Relaxed structures: amorphous Si80B20 oxynitride with 29% N

A learned potential made each cell by melting and quenching, and DFT then relaxed it at 0 K.

A cell of the glass, with its volume free (B8N18O45Si30), relaxed in r2SCAN+rVV10:
101
Lattice="10.8756 0 0 0 10.8756 0 0 0 10.8756" pbc="T T T"
N 6.095 1.459 0.017
Si 7.816 1.746 0.367
Si 5.238 6.918 0.357
O 2.223 8.97 0.468
O 3.368 4.642 0.636
O 6.061 8.32 0.555
O 4.33 10.607 0.643
Si 0.709 8.366 0.671
B 5.505 0.411 0.762
O 0.839 5.078 0.831
O 10.759 9.734 0.82
Si 6.869 9.149 1.636
O 10.495 1 1.694
B 3.513 5.494 1.687
O 8.398 2.364 1.75
O 8.419 8.603 1.787
N 4.701 6.325 1.915
B 10.651 10.566 1.89
N 6.432 10.77 1.863
O 0.548 7.444 1.999
Si 0.87 5.862 2.278
N 2.541 5.878 2.708
Si 9.557 1.787 2.811
O 6.608 8.346 3.189
O 10.557 10.041 3.19
O 10.646 5.298 3.307
Si 8.304 8.019 3.329
Si 6.831 0.622 3.45
Si 3.834 6.778 3.455
N 8.541 0.504 3.6
O 8.5 6.522 3.676
O 4.153 8.406 3.701
O 6.409 2.164 3.796
B 9.332 10.223 3.799
N 10.516 2.583 3.855
O 8.145 4.149 4.242
Si 9.351 5.252 4.315
Si 5.538 8.955 4.353
O 8.824 9.071 4.41
O 5.895 10.522 4.422
Si 6.964 3.25 4.915
B 0.152 1.995 4.996
N 3.801 6.321 5.18
O 1.829 8.595 5.332
N 1.617 1.708 5.367
O 6.006 8.195 5.68
N 5.762 4.132 5.842
N 9.81 5.648 5.925
O 1.245 6.317 6.002
Si 2.556 7.281 6
O 10.146 1.623 6.069
B 0.737 9.01 6.114
Si 4.354 5.006 6.244
B 10.81 6.729 6.159
N 7.496 2.476 6.349
O 3.278 3.812 6.382
Si 1.887 0.494 6.551
Si 2.012 2.865 6.59
N 10.568 8.112 6.558
O 0.67 10.288 6.561
O 3.247 10.448 6.568
O 0.81 3.881 6.678
Si 8.987 2.074 7.062
O 8 9.199 7.102
Si 10.405 4.625 7.208
Si 6.504 8.618 7.187
Si 6.435 3.426 7.314
N 3.089 7.826 7.571
Si 9.402 8.672 7.739
Si 3.755 9.45 7.742
O 5.372 9.629 7.717
N 2.045 1.645 7.86
N 4.561 5.582 7.918
N 9.473 3.467 7.993
O 8.609 0.917 8.122
N 7.176 4.73 8.164
O 6.483 7.383 8.187
O 10.869 5.73 8.316
O 5.666 2.546 8.519
Si 6.099 5.897 8.664
O 9.005 7.428 8.694
Si 3.435 6.598 8.773
O 9.981 9.755 8.806
Si 8.419 4.132 9.183
O 3.275 9.934 9.171
Si 9.522 0.342 9.327
O 2.251 5.699 9.419
O 10.786 1.298 9.525
Si 1.465 1.715 9.468
Si 10.035 6.478 9.479
B 6.312 2.348 9.725
N 7.628 2.933 10.045
O 1.624 3.241 9.978
O 9.14 5.272 10.128
O 4.092 7.3 10.11
O 6.105 5.878 10.324
O 0.135 7.428 10.351
O 2.143 0.775 10.616
Si 1.983 4.64 10.626
O 8.602 0.408 10.678
Si 2.975 10.278 10.696

A cell of the glass, with its volume free (B7N19O44Si31), relaxed in r2SCAN+rVV10:
101
Lattice="11.1531 0 0 0 11.1531 0 0 0 11.1531" pbc="T T T"
O 9.119 0.816 0.302
Si 7.52 0.668 0.369
N 3.708 4.19 0.439
N 2.315 8.678 0.45
B 3.082 5.566 0.678
O 3.915 6.613 0.748
N 0.489 10.979 0.733
Si 0.749 9.303 0.881
O 4.532 0.029 1.027
N 1.719 5.237 1.04
B 9.032 5.333 1
Si 3.857 8.258 0.993
O 10.31 5.796 1.069
O 7.829 8.897 1.067
O 1.453 2.423 1.412
Si 2.351 3.734 1.586
O 7.212 0.189 1.888
Si 1.097 0.886 1.939
O 8.272 4.85 2.024
O 0.156 8.614 2.186
O 4.599 2.111 2.325
Si 7.821 9.898 2.422
Si 4.105 0.57 2.46
O 4.155 8.662 2.538
O 2.495 0.365 2.564
O 5.67 4.44 2.93
O 3.038 3.952 3.044
O 11.143 0.902 3.096
N 9.35 10.278 3.07
Si 7.268 4.553 3.26
O 6.683 9.168 3.306
Si 4.527 3.348 3.374
O 9.11 7.74 3.437
B 9.915 0.417 3.497
Si 10.333 8.885 3.486
Si 5.119 9.29 3.703
O 7.639 3.134 3.899
N 4.823 11.013 3.856
O 7.499 5.801 4.254
O 9.32 1.234 4.394
Si 8.88 6.594 4.533
O 10.273 5.698 4.669
N 4.67 2.614 4.886
N 11.12 8.953 4.878
O 4.868 8.352 5.006
Si 5.283 0.975 5.126
Si 8.198 2.152 5.051
N 6.948 1.124 5.589
O 6.712 9.73 6.042
O 8.842 3.07 6.227
O 8.92 6.907 6.177
O 2.266 3.033 6.256
Si 10.388 6.077 6.278
Si 0.612 8.718 6.322
Si 3.82 2.448 6.373
Si 5.519 8.696 6.457
O 2.23 9.053 6.462
N 4.311 0.838 6.584
Si 7.298 11.071 6.749
N 0.436 7.049 6.938
O 10.363 4.712 7.142
O 8.852 10.99 7.142
B 9.703 3.504 7.178
O 6.327 7.48 7.164
N 4.388 9.358 7.53
O 11.102 9.622 7.534
B 2.996 8.877 7.571
Si 2.497 3.852 7.674
O 2.457 5.449 7.673
O 4.071 3.357 7.756
Si 4.701 11.024 7.992
O 6.361 0.057 8.056
Si 9.644 9.923 8.091
Si 1.491 6.632 8.211
Si 7.583 7.431 8.173
O 8.684 8.603 8.163
O 9.995 2.755 8.281
O 7.824 5.796 8.426
N 2.38 8.079 8.657
O 1.502 3.29 8.783
Si 0.042 2.951 9.366
N 4.071 0.158 9.491
O 9.807 10.554 9.563
N 1.01 6.417 9.885
N 7.061 7.536 9.918
Si 7.316 5.854 9.979
O 0.14 1.531 10.06
Si 1.577 8.057 10.154
N 6.066 4.565 10.369
O 10.917 4.077 10.484
B 6.609 3.276 10.64
O 0.144 8.748 10.601
O 6.74 10.565 10.619
Si 10.476 0.322 10.702
Si 4.829 10.595 10.721
O 8.467 5.301 10.908
N 6.849 2.099 11.013
B 4.852 4.37 10.97
Si 6.753 8.828 10.998
Si 0.363 5.438 11.142
N 5.056 8.91 11.14

A cell of the glass, with its volume free (B8N18O45Si30), relaxed in r2SCAN+rVV10:
101
Lattice="10.9368 0 0 0 10.9368 0 0 0 10.9368" pbc="T T T"
O 5.288 1.128 0.027
N 8.978 10.884 0.024
O 0.377 4.868 0.213
Si 9.794 4.287 0.408
Si 3.34 6.912 0.366
B 7.699 10.321 0.377
O 8.838 5.588 0.529
O 2.998 10.363 0.607
N 2.976 3.35 0.722
Si 10.316 0.258 0.945
O 6.566 6.743 0.889
B 3.558 4.56 1.029
O 2.23 7.959 1.072
N 3.969 5.73 1.376
Si 5.883 0.979 1.546
O 7.119 10.904 1.459
N 9.322 3.245 1.744
Si 7.786 6.05 1.66
Si 2.756 9.317 1.813
O 6.424 2.479 1.854
B 2.273 2.837 1.897
O 0.976 3.122 2.064
O 4.122 8.684 2.373
N 10.626 0.846 2.499
Si 7.716 3.202 2.52
O 7.321 4.773 2.54
O 8.485 7.173 2.617
Si 10.534 2.585 2.721
N 4.919 0.242 2.786
O 2.972 2.148 2.824
O 6.542 8.908 2.905
N 2.17 10.423 3.061
Si 5.135 9.524 3.295
Si 3.409 0.714 3.405
Si 7.526 7.924 3.679
Si 0.646 10.902 3.7
O 7.936 2.338 3.87
O 10.718 9.572 3.972
O 10.436 3.078 4.253
O 6.691 6.733 4.385
O 8.245 8.946 4.685
O 4.647 9.219 4.811
O 3.538 0.815 5.009
N 0.864 1.002 5.087
Si 9.773 9.005 5.15
O 10.163 7.476 5.403
Si 7.653 2.134 5.481
Si 10.696 2.25 5.634
O 6.565 0.902 5.7
O 4.518 5.986 5.723
Si 6.03 6.538 5.824
Si 2.294 0.765 6.036
N 1.457 6.202 6.003
N 7.028 3.501 6.102
N 9.202 1.572 6.199
Si 4.684 8.835 6.397
Si 3.032 6.145 6.494
O 9.916 9.894 6.47
Si 0.092 6.81 6.581
O 6.019 7.955 6.592
O 0.511 3.274 6.676
O 2.11 10.227 6.678
O 7.182 5.848 6.803
O 2.59 1.935 7.101
B 7.297 4.318 7.101
N 3.361 7.9 7.059
Si 6.233 0.307 7.176
O 3.038 4.61 7.159
O 4.989 10.202 7.196
Si 9.194 0.188 7.266
Si 1.967 3.418 7.438
O 7.675 10.639 7.634
Si 2.187 8.964 7.68
O 0.712 8.133 7.772
N 9.778 6.584 7.855
Si 8.143 6.15 8.222
O 5.78 1.358 8.292
N 7.83 4.475 8.436
O 10.011 0.377 8.649
Si 10.453 7.74 8.94
O 1.801 3.507 9.06
O 2.337 9.578 9.155
N 7.441 7.308 9.257
N 9.457 9.001 9.396
O 4.429 3.13 9.526
B 8.114 3.526 9.465
B 8.107 8.573 9.647
Si 5.672 2.095 9.7
B 9.914 10.423 9.79
O 2.523 1.248 9.904
O 7.136 2.736 10
Si 2.908 2.807 10.019
O 9.382 3.496 10
O 0.138 7.035 10.224
O 2.286 6.123 10.282
Si 2.048 10.701 10.288
O 4.606 7.642 10.461
B 0.943 5.977 10.557
Si 6.255 7.702 10.562
N 7.171 9.202 10.576
N 0.388 10.615 10.699

A cell of the glass, with its volume free (B8N18O45Si30), relaxed in r2SCAN+rVV10:
101
Lattice="11.1326 0 0 0 11.1326 0 0 0 11.1326" pbc="T T T"
N 1.813 0.973 0.314
Si 8.369 4.745 0.297
B 5.847 5.895 0.335
O 3.807 3.502 0.789
N 6.723 4.895 0.822
O 4.593 6.047 0.855
O 1.827 8.308 0.889
B 0.778 1.259 0.983
O 9.237 5.903 0.982
Si 4.473 2.058 1.09
O 8.486 3.285 1.08
O 2.113 5.586 1.08
B 8.837 10.135 1.056
Si 3.561 4.948 1.454
O 6.003 2.274 1.605
N 10.851 1.542 1.739
Si 7.015 3.502 1.779
Si 1.589 6.976 1.786
O 0.08 6.75 2.228
O 3.779 1.305 2.33
N 8.824 10.419 2.283
Si 9.687 6.261 2.553
O 3.378 9.752 2.84
B 10.804 1.84 2.981
O 3.678 4.702 3.095
N 2.557 7.037 3.243
Si 3.707 0.124 3.387
O 7.235 3.736 3.391
N 9.573 4.714 3.467
N 8.947 7.34 3.499
O 1.166 4.525 3.615
Si 3.246 8.471 3.865
Si 8.609 10.418 3.896
B 8.426 4.044 4.021
Si 2.499 5.435 3.967
N 5.282 0.009 4.16
O 2.44 0.52 4.315
N 10.663 2.288 4.255
Si 10.913 4.082 4.314
N 7.99 0.909 4.385
O 4.763 8.433 4.521
N 7.439 9.309 4.457
O 10.098 10.404 4.695
Si 6.388 1.102 4.82
Si 8.137 7.752 4.827
Si 5.837 9.594 4.854
O 2.262 8.855 5.055
Si 9.215 1.842 5.198
O 6.857 6.777 5.299
N 8.594 3.413 5.38
B 2.083 0.645 5.625
O 2.486 5.37 5.598
B 10.713 11.04 5.762
N 10.965 4.569 5.984
O 6.019 4.361 6.206
N 0.987 10.928 6.159
O 8.923 8.052 6.271
O 2.924 1.405 6.375
N 6.031 1.612 6.384
N 9.822 0.892 6.48
Si 6.767 5.773 6.546
Si 1.758 9.416 6.456
O 5.932 9.984 6.451
Si 9.386 4.303 6.629
Si 1.379 4.836 6.716
O 8.34 5.505 6.969
O 0.744 8.339 7.056
Si 5.888 3.123 7.244
Si 6.105 0.151 7.402
O 1.885 3.49 7.424
O 3.086 9.56 7.379
Si 2.96 2.334 7.707
O 5.948 6.318 7.826
Si 9.186 0.294 7.937
O 4.419 3.022 7.901
O 1.219 5.889 7.904
Si 9.048 8.245 7.866
O 9.33 3.404 7.983
O 7.561 0.351 8.056
Si 0.603 7.312 8.294
N 9.656 9.791 8.261
O 6.973 3.325 8.457
O 4.951 11.059 8.502
O 10.138 7.216 8.557
O 7.622 8.098 8.642
Si 4.003 9.714 8.707
B 8.251 3.742 8.791
O 4.973 8.456 8.947
O 2.597 1.435 8.964
Si 6.204 7.411 8.997
O 9.86 0.775 9.383
O 1.512 7.816 9.521
O 8.529 4.545 9.849
Si 10.069 10.33 9.836
N 2.991 10.052 10.047
Si 2.945 0.638 10.337
O 6.276 6.718 10.446
O 0.298 9.87 10.521
Si 1.7 9.036 10.573
O 4.409 1.156 10.895
O 8.885 9.913 10.908

A cell of the glass, with its volume free (B7N19O46Si32), relaxed in r2SCAN+rVV10:
104
Lattice="10.9187 0 0 0 10.9187 0 0 0 10.9187" pbc="T T T"
Si 3.692 3.241 0.106
N 7.458 3.819 0.219
Si 7.99 5.553 0.201
Si 0.913 2.626 0.428
O 2.497 2.231 0.476
Si 4.737 10.134 0.533
Si 3.322 5.91 0.847
O 10.507 7.624 0.801
N 5.084 8.474 0.761
Si 1.203 7.911 0.887
O 1.813 6.36 1.021
O 7.486 0.597 1.143
Si 8.955 10.808 1.253
N 3.823 4.338 1.411
N 8.4 6.565 1.717
Si 9.339 7.931 1.767
O 5.02 0.134 1.854
Si 7.255 3.589 1.906
O 0.447 2.955 1.951
O 9.771 1.001 2.077
N 1.519 8.968 2.076
N 6.453 5.062 2.245
O 4.195 6.544 2.158
B 4.873 8.001 2.281
Si 6.404 0.782 2.366
O 8.795 3.527 2.403
N 8.939 9.454 2.352
Si 4.799 5.028 2.635
N 6.269 2.456 2.736
Si 10.006 2.493 2.679
Si 7.15 6.457 2.889
O 6.139 7.695 2.885
O 4.014 8.73 3.113
Si 2.454 9.16 3.411
O 7.088 0.043 3.645
Si 8.385 10.025 3.913
O 2.643 10.695 4.076
O 10.057 2.441 4.278
Si 5.548 2.973 4.271
N 4.913 4.628 4.284
O 4.494 1.794 4.48
N 7.574 6.115 4.538
O 10.07 7.265 4.572
O 1.714 8.333 4.703
O 7.984 8.712 4.681
O 9.452 10.856 4.808
Si 3.669 0.515 5.08
Si 6.386 5.109 5.312
Si 8.573 7.332 5.271
O 6.666 3.449 5.412
Si 0.562 7.488 5.424
O 4.823 10.36 5.432
Si 9.864 1.367 5.464
O 1.072 5.988 5.767
O 0.389 1.313 6.157
O 5.963 8.462 6.248
O 2.934 1.194 6.368
B 5.506 9.759 6.421
O 8.732 1.833 6.547
O 1.753 3.646 6.607
O 10.9 8.114 6.825
Si 1.653 2.041 6.853
N 6.334 5.824 6.87
N 8.477 7.572 7.012
Si 1.293 5.129 7.105
Si 6.713 7.474 7.346
B 9.732 8.122 7.592
N 5.538 10.315 7.765
B 5.888 4.885 7.883
O 4.56 4.685 8.016
O 2.368 5.932 8.025
O 10.897 5.097 8.061
Si 8.746 1.895 8.178
B 4.973 9.125 8.45
O 1.393 1.927 8.452
O 9.841 0.754 8.551
O 6.727 4.21 8.69
O 3.655 9.066 8.744
O 9.303 3.269 8.788
N 5.805 7.96 8.769
N 9.945 8.71 8.915
N 1.122 10.244 8.918
Si 6.57 0.032 8.962
N 7.219 1.64 8.97
Si 3.491 5.358 9.008
O 7.84 9.925 8.959
Si 0.427 0.822 9.149
B 0.432 8.997 9.319
Si 10.219 4.457 9.382
B 9.024 9.618 9.531
Si 2.485 9.589 9.73
Si 6.615 3.047 9.842
O 2.931 4.116 9.875
O 9.268 5.555 10.123
N 1.417 8.316 10.152
N 4.077 6.349 10.281
O 5.689 10.701 10.278
O 5.107 2.678 10.43
Si 5.465 7.378 10.366
O 0.361 3.884 10.462
O 6.797 6.47 10.57
O 0.239 1.308 10.694
O 9.386 10.147 10.778
O 3.22 10.408 10.915

A cell of the glass, with its volume free (B8N18O45Si30), relaxed in r2SCAN+rVV10:
101
Lattice="11.1349 0 0 0 11.1349 0 0 0 11.1349" pbc="T T T"
N 1.306 2.625 0.021
N 6 9.402 0.013
Si 5.354 5.246 0.123
N 3.774 4.636 0.413
N 4.935 6.805 0.74
Si 2.802 3.314 0.792
O 8.516 1.992 0.861
Si 3.212 6.298 0.856
O 10.221 4.061 0.956
O 8.353 10.511 1.015
O 6.491 4.54 1.063
Si 9.884 10.082 1.168
O 3.724 2.094 1.346
Si 5.513 8.32 1.28
Si 0.439 3.22 1.396
Si 9.261 3.05 1.824
O 9.933 8.608 1.806
O 4.148 8.886 1.996
N 1.806 3.835 2.099
O 6.125 2.296 2.397
O 2.669 6.272 2.449
O 6.724 8.299 2.368
O 10.824 10.862 2.443
Si 6.677 3.802 2.469
O 1.997 10.28 2.541
N 10.624 2.33 2.58
Si 4.616 1.769 2.653
O 4.504 0.179 2.785
O 8.247 3.762 2.835
B 0.782 9.99 2.976
Si 3.562 10.01 2.951
Si 1.986 5.035 3.259
Si 9.89 8.47 3.45
Si 10.557 1.023 3.581
O 5.997 4.672 3.697
O 9.926 6.939 3.81
O 0.292 9.071 3.826
O 0.527 5.176 3.962
Si 7.002 8.406 3.983
O 4.288 2.487 4.061
O 9.132 0.734 4.244
B 6.433 5.793 4.228
N 8.547 9.221 4.202
O 2.892 4.55 4.488
O 3.56 9.711 4.545
O 5.895 9.371 4.633
O 0.622 0.699 4.685
N 6.898 6.892 4.681
Si 10.775 6.125 4.907
B 4.803 10.026 5.086
Si 3.797 3.474 5.248
Si 8.797 10.577 5.281
O 9.642 5.486 5.878
O 0.61 6.997 5.892
N 4.994 11.082 6.011
Si 0.377 10.941 6.067
O 7.498 11.039 6.106
O 4.651 4.509 6.234
N 10.074 10.327 6.328
N 3.277 2.337 6.423
B 6.303 0.344 6.525
O 1.653 10.859 7.018
Si 4.324 1.076 7.101
O 2.265 5.386 7.106
Si 9.424 5.909 7.44
Si 1.119 6.506 7.382
Si 3.793 5.045 7.533
N 6.026 1.284 7.648
O 8.809 7.397 7.814
Si 2.696 2.608 8.036
O 8.327 4.848 7.995
O 10.929 5.844 8.081
O 4.47 6.372 8.123
O 1.754 7.698 8.23
B 1.974 0.254 8.299
N 3.214 0.964 8.448
O 1.126 2.773 8.428
O 3.591 3.829 8.622
B 6.442 0.474 8.81
O 5.826 10.355 8.776
B 5.587 6.443 8.9
N 6.284 7.697 8.981
Si 8.004 7.66 9.225
N 0.954 0.356 9.323
Si 7.671 4.9 9.49
O 3.762 8.805 9.513
Si 5.343 9.026 9.577
N 5.999 5.247 9.653
Si 0.521 1.972 9.751
O 10.03 1.996 9.845
Si 2.285 8.053 9.755
N 7.438 0.614 9.889
O 8.384 9.082 9.932
O 7.856 3.404 10.017
O 8.352 6.293 10.109
B 0.607 10.39 10.149
O 1.257 9.242 10.175
Si 8.472 1.964 10.358
Si 7.492 10.203 10.787
N 2.209 6.887 10.874
O 10.691 10.573 11.043
